Relaxed structures: Cr(110) on Ti-ended Ti2SnC(0001) (211 MAX structure)

The metal film is strained to fit the substrate, and the learned potential PET-MAD placed it. DFT then relaxed the substrate's upper half and the film's two nearest planes, with the rest of the film rigid.

The substrate's slab alone (22 C, 22 Sn and 44 Ti atoms), relaxed in r2SCAN+rVV10:
88
Lattice="6.3122 5.4666 0 -7.8903 8.1998 0 0 0 30.9711" pbc="T T F"
Sn 0.005 1.819 5.5
Sn -1.573 4.552 5.5
Sn 1.583 4.552 5.5
Sn 4.739 4.552 5.5
Sn -6.307 7.286 5.5
Sn -3.151 7.286 5.5
Sn 0.005 7.286 5.5
Sn 3.161 7.286 5.5
Sn -4.729 10.019 5.5
Sn -1.573 10.019 5.5
Sn 1.583 10.019 5.5
Ti -3.156 3.644 7.999
Ti 0 3.644 7.999
Ti 3.156 3.644 7.999
Ti -4.734 6.378 7.999
Ti -1.578 6.378 7.999
Ti 1.578 6.378 7.999
Ti 4.734 6.378 7.999
Ti -6.312 9.111 7.999
Ti -3.156 9.111 7.999
Ti 0 9.111 7.999
Ti -1.578 11.844 7.999
C 0 0 9.098
C -1.578 2.733 9.098
C 1.578 2.733 9.098
C -3.156 5.467 9.098
C 0 5.467 9.098
C 3.156 5.467 9.098
C -4.734 8.2 9.098
C -1.578 8.2 9.098
C 1.578 8.2 9.098
C -3.156 10.933 9.098
C 0 10.933 9.098
Ti 0 1.822 10.214
Ti -1.578 4.556 10.214
Ti 1.578 4.556 10.214
Ti 4.734 4.556 10.214
Ti -6.312 7.289 10.214
Ti -3.156 7.289 10.214
Ti 0 7.289 10.214
Ti 3.156 7.289 10.214
Ti -4.734 10.022 10.214
Ti -1.578 10.022 10.214
Ti 1.578 10.022 10.214
Sn -3.156 3.644 12.525
Sn 0 3.644 12.525
Sn 3.156 3.644 12.525
Sn -4.734 6.378 12.525
Sn -1.578 6.378 12.525
Sn 1.578 6.378 12.525
Sn 4.734 6.378 12.525
Sn -6.312 9.111 12.525
Sn -3.156 9.111 12.525
Sn 0 9.111 12.525
Sn -1.578 11.844 12.525
Ti 0 1.822 14.842
Ti -1.578 4.555 14.842
Ti 1.578 4.555 14.842
Ti 4.734 4.555 14.842
Ti -6.312 7.288 14.842
Ti -3.156 7.288 14.842
Ti 0 7.288 14.842
Ti 3.156 7.288 14.842
Ti -4.734 10.022 14.842
Ti -1.578 10.022 14.842
Ti 1.578 10.022 14.842
C 0 0 15.992
C -1.578 2.733 15.992
C 1.578 2.733 15.992
C -3.156 5.466 15.992
C 0 5.466 15.992
C 3.156 5.467 15.992
C -4.734 8.2 15.992
C -1.578 8.2 15.992
C 1.578 8.2 15.992
C -3.156 10.933 15.992
C 0 10.933 15.992
Ti -3.156 3.644 17.037
Ti 0 3.644 17.037
Ti 3.156 3.644 17.037
Ti -4.734 6.378 17.037
Ti -1.578 6.378 17.037
Ti 1.578 6.378 17.037
Ti 4.734 6.378 17.037
Ti -6.312 9.111 17.037
Ti -3.156 9.111 17.037
Ti 0 9.111 17.037
Ti -1.578 11.844 17.037

The strained film alone (64 Cr atoms), relaxed in r2SCAN+rVV10:
64
Lattice="6.3122 5.4666 0 -7.8903 8.1998 0 0 0 30.9711" pbc="T T F"
Cr 0.094 2.169 19.282
Cr 2.658 2.511 19.282
Cr -1.879 4.219 19.282
Cr 0.685 4.561 19.282
Cr 3.25 4.903 19.282
Cr 5.814 5.244 19.282
Cr -3.852 6.269 19.282
Cr -1.287 6.611 19.282
Cr 1.277 6.953 19.282
Cr 3.841 7.294 19.282
Cr -5.824 8.319 19.282
Cr -3.26 8.661 19.282
Cr -0.696 9.002 19.282
Cr 1.869 9.344 19.282
Cr -2.668 11.052 19.282
Cr -0.104 11.394 19.282
Cr 1.08 1.144 21.376
Cr -0.893 3.194 21.376
Cr 1.671 3.536 21.376
Cr 4.236 3.878 21.376
Cr -2.865 5.244 21.376
Cr -0.301 5.586 21.376
Cr 2.263 5.928 21.376
Cr 4.828 6.269 21.376
Cr -4.838 7.294 21.376
Cr -2.274 7.636 21.376
Cr 0.291 7.978 21.376
Cr 2.855 8.319 21.376
Cr -4.246 9.686 21.376
Cr -1.682 10.027 21.376
Cr 0.883 10.369 21.376
Cr -1.09 12.419 21.376
Cr 0.093 2.169 23.472
Cr 2.658 2.511 23.472
Cr -1.879 4.219 23.472
Cr 0.685 4.561 23.472
Cr 3.249 4.903 23.472
Cr 5.814 5.244 23.472
Cr -3.852 6.269 23.472
Cr -1.287 6.611 23.472
Cr 1.277 6.952 23.472
Cr 3.841 7.294 23.472
Cr -5.824 8.319 23.472
Cr -3.26 8.661 23.472
Cr -0.696 9.002 23.472
Cr 1.869 9.344 23.472
Cr -2.668 11.052 23.472
Cr -0.104 11.394 23.472
Cr 1.08 1.144 25.554
Cr -0.893 3.194 25.554
Cr 1.671 3.536 25.554
Cr 4.236 3.878 25.554
Cr -2.866 5.244 25.554
Cr -0.301 5.586 25.554
Cr 2.263 5.928 25.554
Cr 4.828 6.269 25.554
Cr -4.838 7.294 25.554
Cr -2.274 7.636 25.554
Cr 0.291 7.978 25.554
Cr 2.855 8.319 25.554
Cr -4.246 9.686 25.554
Cr -1.682 10.027 25.554
Cr 0.882 10.369 25.554
Cr -1.09 12.419 25.554
